Relaxed surfaces of HgSiCu2Te4 (I-42m)

Miller indices refer to the conventional cell with roughly a = 6.1 Å, c = 11.9 Å. A slab's termination, or an adsorbate's site, needn't be the most stable one. Unless it was free, the lattice is the bulk crystal's, which may come from another functional.

A (001) slab with H added as an adsorbate (4 Cu, 1 H, 2 Hg, 2 Si and 8 Te atoms, net moment 1 μB), relaxed in RPBE with the first 11 atoms held:
17
Lattice="6.3049 0 0 0 6.3049 0 0 0 26.3414" pbc="T T F"
Cu 0 3.152 7.083
Te 4.385 1.637 7.247
Te 1.92 4.668 7.247
Hg 0 0 8.778
Si 3.152 3.152 8.952
Te 1.687 1.711 10.532
Te 4.618 4.594 10.532
Cu 3.152 0 11.888
Cu 0 3.152 11.953
Te 4.839 1.441 13.309
Te 1.466 4.864 13.309
Si 6.299 6.287 14.894
Hg 3.092 3.116 15.045
Te 5 4.791 16.543
Te 1.284 1.452 16.613
Cu 3.464 0.324 17.319
H 3.402 1.375 18.43

A (001) slab with H added as an adsorbate (4 Cu, 1 H, 2 Hg, 2 Si and 8 Te atoms), relaxed in RPBE with the first 11 atoms held:
17
Lattice="6.3049 0 0 0 6.3049 0 0 0 26.3414" pbc="T T F"
Cu 0 3.152 7.083
Te 4.385 1.637 7.247
Te 1.92 4.668 7.247
Hg 0 0 8.778
Si 3.152 3.152 8.952
Te 1.687 1.711 10.532
Te 4.618 4.594 10.532
Cu 3.152 0 11.888
Cu 0 3.152 11.953
Te 4.839 1.441 13.309
Te 1.466 4.864 13.309
Si 0.018 6.228 14.872
Hg 3.257 2.882 15.209
H 2.22 3.909 16.438
Cu 2.911 5.366 16.474
Te 1.39 1.052 16.689
Te 5.349 4.78 16.693

A (001) slab with H added as an adsorbate (4 Cu, 1 H, 2 Hg, 2 Si and 8 Te atoms), relaxed in RPBE with the first 11 atoms held:
17
Lattice="6.3049 0 0 0 6.3049 0 0 0 26.3414" pbc="T T F"
Cu 0 3.152 7.083
Te 4.385 1.637 7.247
Te 1.92 4.668 7.247
Hg 0 0 8.778
Si 3.152 3.152 8.952
Te 1.687 1.711 10.532
Te 4.618 4.594 10.532
Cu 3.152 0 11.888
Cu 0 3.152 11.953
Te 4.839 1.441 13.309
Te 1.466 4.864 13.309
H 2.366 3.962 14.5
Si 6.273 0.034 14.929
Hg 3.554 2.764 15.844
Te 1.076 1.365 16.828
Te 5.192 4.987 16.838
Cu 3.177 0.088 16.863

A (001) slab with H added as an adsorbate (4 Cu, 1 H, 2 Hg, 2 Si and 8 Te atoms), relaxed in RPBE with the first 11 atoms held:
17
Lattice="6.3049 0 0 0 6.3049 0 0 0 26.3414" pbc="T T F"
Cu 0 3.152 7.083
Te 4.385 1.637 7.247
Te 1.92 4.668 7.247
Hg 0 0 8.778
Si 3.152 3.152 8.952
Te 1.687 1.711 10.532
Te 4.618 4.594 10.532
Cu 3.152 0 11.888
Cu 0 3.152 11.953
Te 4.839 1.441 13.309
Te 1.466 4.864 13.309
Si 6.244 6.285 14.82
H 2.408 4.818 14.979
Hg 3.818 2.359 16.095
Cu 2.996 5.82 16.251
Te 1.188 1.205 16.675
Te 5.213 4.814 16.692

A (001) slab (4 Cu, 2 Hg, 2 Si and 8 Te atoms), relaxed in RPBE with the first 11 atoms held:
16
Lattice="6.3049 0 0 0 6.3049 0 0 0 26.3414" pbc="T T F"
Cu 0 3.152 7.083
Te 4.385 1.637 7.247
Te 1.92 4.668 7.247
Hg 0 0 8.778
Si 3.152 3.152 8.952
Te 1.687 1.711 10.532
Te 4.618 4.594 10.532
Cu 3.152 0 11.888
Cu 0 3.152 11.953
Te 4.839 1.441 13.309
Te 1.466 4.864 13.309
Si 0.033 0.057 14.898
Hg 3.05 3.443 15.218
Cu 3.688 0.795 15.69
Te 1.363 1.423 16.607
Te 4.978 5.062 16.63

A (001) slab with CO added as an adsorbate (1 C, 4 Cu, 2 Hg, 1 O, 2 Si and 8 Te atoms), relaxed in RPBE with the first 11 atoms held:
18
Lattice="6.3049 0 0 0 6.3049 0 0 0 26.3414" pbc="T T F"
Cu 0 3.152 7.083
Te 4.385 1.637 7.247
Te 1.92 4.668 7.247
Hg 0 0 8.778
Si 3.152 3.152 8.952
Te 1.687 1.711 10.532
Te 4.618 4.594 10.532
Cu 3.152 0 11.888
Cu 0 3.152 11.953
Te 4.839 1.441 13.309
Te 1.466 4.864 13.309
Si 6.299 0.001 14.882
Hg 3.155 3.133 15.036
Te 1.346 1.43 16.556
Te 5.023 4.819 16.568
Cu 2.859 5.853 17.478
C 2.315 5.148 19.107
O 1.998 4.808 20.159

A (001) slab (4 Cu, 2 Hg, 2 Si and 8 Te atoms), relaxed in RPBE with the first 11 atoms held:
16
Lattice="6.3049 0 0 0 6.3049 0 0 0 26.3414" pbc="T T F"
Cu 0 3.152 7.083
Te 4.385 1.637 7.247
Te 1.92 4.668 7.247
Hg 0 0 8.778
Si 3.152 3.152 8.952
Te 1.687 1.711 10.532
Te 4.618 4.594 10.532
Cu 3.152 0 11.888
Cu 0 3.152 11.953
Te 4.839 1.441 13.309
Te 1.466 4.864 13.309
Si 6.303 6.304 14.889
Hg 3.146 3.153 15.057
Te 1.24 1.509 16.593
Te 5.078 4.78 16.591
Cu 3.152 6.288 16.761
